Relaxed structures from a DFT study of gaseous InHI; name: hydridoiodoindium

They can include metastable forms and fragments. An ion may have rearranged or come apart. Learned potentials proposed many of the starting structures.

The neutral form of InHI (1 H, 1 I and 1 In atoms, doublet), relaxed in ωB97X-D3(BJ):
3
pbc="F F F"
In 0.109 0.699 0.388
H -1.534 0.252 0.827
I 1.425 -0.95 -1.215

The cation of InHI (1 H, 1 I and 1 In atoms, charge +1, singlet), relaxed in ωB97X-D3(BJ):
3
pbc="F F F"
In -0.214 0.094 0.152
H -1.489 0.649 1.056
I 1.703 -0.742 -1.207

The anion of InHI (1 H, 1 I and 1 In atoms, charge -1, singlet), relaxed in ωB97X-D3(BJ):
3
pbc="F F F"
In 0.327 0.966 0.473
H -1.385 0.272 0.781
I 1.058 -1.238 -1.254
